Relaxed structures from a DFT study of these cases:
- the reaction O-H* + MoO2Cl2 → O-MoO2Cl* + HCl at a full inhibitor layer of (dimethylamino)trimethylsilane (bound by SiMe3(NMe2) + H* → SiC3H9* + C2H7N; 3.9 per nm²), less one molecule per cell, on amorphous Ta2O5 with 4.7 OH per nm²
- MoO2Cl2 adsorbed on a full inhibitor layer of (dimethylamino)trimethylsilane (bound by SiMe3(NMe2) + H* → SiC3H9* + C2H7N; 3.9 per nm²), less one molecule per cell, on amorphous Ta2O5 with 4.7 OH per nm²
- the reaction O-[C3H9Si]* + MoO2Cl2 → O-MoOCl2(O[C3H9Si])* at a full inhibitor layer of (dimethylamino)trimethylsilane (bound by SiMe3(NMe2) + H* → SiC3H9* + C2H7N; 3.9 per nm²), less one molecule per cell, on amorphous Ta2O5 with 4.7 OH per nm²
- the reaction O-[C3H9Si]* + MoO2Cl2 → O-MoOCl2(O[C3H9Si])* at a full inhibitor layer of (dimethylamino)trimethylsilane (bound by SiMe3(NMe2) + H* → SiC3H9* + C2H7N; 3.9 per nm²) on amorphous Ta2O5 with 4.7 OH per nm²
- MoO2Cl2 adsorbed on a full inhibitor layer of (dimethylamino)trimethylsilane (bound by SiMe3(NMe2) + H* → SiC3H9* + C2H7N; 3.9 per nm²) on amorphous Ta2O5 with 4.7 OH per nm²
- the reaction O-H* + MoO2Cl2 → O-MoO2Cl* + HCl at a full inhibitor layer of (dimethylamino)trimethylsilane (bound by SiMe3(NMe2) + H* → SiC3H9* + C2H7N; 3.9 per nm²) on amorphous Ta2O5 with 4.7 OH per nm²

They can include metastable forms and reference structures, such as a clean host or a free molecule. Learned potentials proposed many of the starting structures, and made any amorphous part.

A slab (C12Cl2H44MoO68Si4Ta24), relaxed in r2SCAN+rVV10 with the first 49 atoms held:
155
Lattice="11.1278 0 0 -0.443 11.4116 0 0 0 30" pbc="T T F"
H 3.724 9.519 6
H 2.882 7.387 6.176
O 2.842 9.295 6.318
O 2.924 6.495 6.567
H 0.595 9.244 6.573
H 1.854 0.684 7.546
O 0.745 9.534 7.479
H 6.773 5.905 7.679
O 9.882 7.999 7.74
O 7.698 6.181 7.752
O 4.599 10.291 7.785
O 2.536 0.328 8.125
O 4.84 5.154 8.054
Ta 2.679 9.712 8.248
Ta 3.183 6.081 8.387
O 7.596 0.341 8.471
O 9.711 10.951 8.577
H 5.228 4.593 8.747
O 1.61 5.16 8.701
O 10.525 2.332 8.774
O 10.202 5.142 8.752
Ta 9.133 6.652 8.841
O 3.209 7.957 8.753
Ta 5.841 0.005 9.033
O 1.934 2.64 8.963
Ta 10.502 9.309 9.037
O 4.866 1.625 9.154
Ta 9.224 1.087 9.33
Ta 0.371 3.85 9.551
O 7.918 2.576 9.663
O 1.227 9.525 9.707
Ta 3.028 1.444 9.814
O 8.508 8.423 9.819
O 3.427 10.754 9.916
O -0.254 7.551 10.129
O 3.652 5.793 10.381
O 8.093 5.995 10.474
O 5.946 4.169 10.618
O 5.814 10.594 10.649
Ta 7.89 4.029 10.814
O 9.86 3.814 10.904
O 9.649 0.663 11.041
O 5.704 8.032 10.97
O 10.435 9.963 11.014
O 1.763 1.004 11.234
O 3.557 2.826 11.165
O 1.224 3.877 11.188
Ta 7.494 7.897 11.373
O 2.809 8.551 11.393
Ta 4.316 4.606 11.552
Ta 0.815 8.416 11.561
Ta 4.373 9.521 11.602
Ta -0.188 11.402 12.198
O 7.73 9.41 12.434
O 1.257 6.79 12.467
O 3.778 11.234 12.476
O -0.055 2.026 12.574
O 8.003 3.489 12.579
Ta 1.938 2.743 12.724
O 1.017 9.992 12.709
O 10.231 8.109 12.761
O 2.899 4.647 12.942
O 5.363 5.497 12.902
Ta 10.028 3.595 12.971
O 9.899 5.441 12.983
O 7.667 6.824 13.017
O 4.816 9.034 13.354
O 3.579 2.349 13.674
O 9.761 11.066 13.688
O 1.658 0.903 13.763
O 0.753 3.945 13.811
Ta 3.525 0.432 14.051
Ta 1.744 5.837 14.103
Ta 9.632 7.01 14.091
Ta 8.227 10.16 14.142
O 6.817 11.402 14.11
Ta 6.46 5.949 14.34
O 2.906 7.314 14.473
O 9.388 3.225 14.769
O 8.58 8.451 14.932
O 0.108 6.578 14.964
O 2.934 10.158 14.994
O 8.304 5.713 15.228
Ta 4.043 8.62 15.167
O 4.97 0.816 15.336
O 6.298 4.26 15.261
O 5.526 7.152 15.296
H 0.012 9.717 15.576
O 2.391 5.07 15.714
H -0.002 1.372 15.802
Ta 6.657 0.351 15.946
Ta 8.032 3.816 15.911
O 5.75 9.713 15.861
O 8.22 10.876 16.107
O 7.405 2.06 16.277
H 2.369 2.107 16.371
H 4.073 2.581 16.48
H 6.092 9.249 16.64
C -0.343 9.645 16.608
C 10.815 1.222 16.839
H 10.381 8.645 16.774
C 3.106 2.638 16.979
O 3.656 8.45 17.034
H 10.149 2.036 17.126
Si 9.58 10.976 17.089
Si 2.638 4.413 17.2
H 0.532 9.753 17.248
H 7.684 7.776 17.256
H 2.143 11.056 17.339
H 0.57 1.294 17.479
H 4.985 5.046 17.501
H 0.274 3.95 17.653
O 8.438 4.172 17.737
O 6.415 0 17.846
H 3.184 2.124 17.939
H 6.044 7.59 17.91
C 4.062 5.266 18.045
C 1.033 4.582 18.12
H 0.68 5.611 18.085
H 3.941 6.348 18.059
C 7.051 7.951 18.131
H 0.976 7.788 18.211
H 4.027 0.021 18.267
H 7.008 9.026 18.328
C 2.664 10.847 18.272
H 6.482 0.751 18.449
H 9.825 6.422 18.463
Si 3.104 9.052 18.478
C 9.13 10.74 18.884
C 1.657 8.017 19.029
H 4.187 4.909 19.071
H 8.951 9.69 19.111
H 2.04 11.196 19.1
O 6.562 2.722 19.229
H 1.111 4.285 19.169
H 8.251 11.31 19.184
Mo 7.776 3.839 19.499
O 7.024 5.507 19.494
C 9.558 6.785 19.457
H 1.992 7.073 19.463
H 9.969 11.072 19.503
Si 7.729 7.05 19.608
H 10.091 7.724 19.616
H 5.256 9.537 19.643
Cl 9.725 2.66 19.826
H 1.096 8.554 19.8
C 4.382 8.911 19.823
H 4.698 7.875 19.956
H 9.95 6.078 20.196
H 3.926 9.236 20.764
C 7.307 7.731 21.28
H 7.549 8.797 21.314
H 6.254 7.619 21.534
Cl 7.758 4 21.83
H 7.9 7.222 22.042
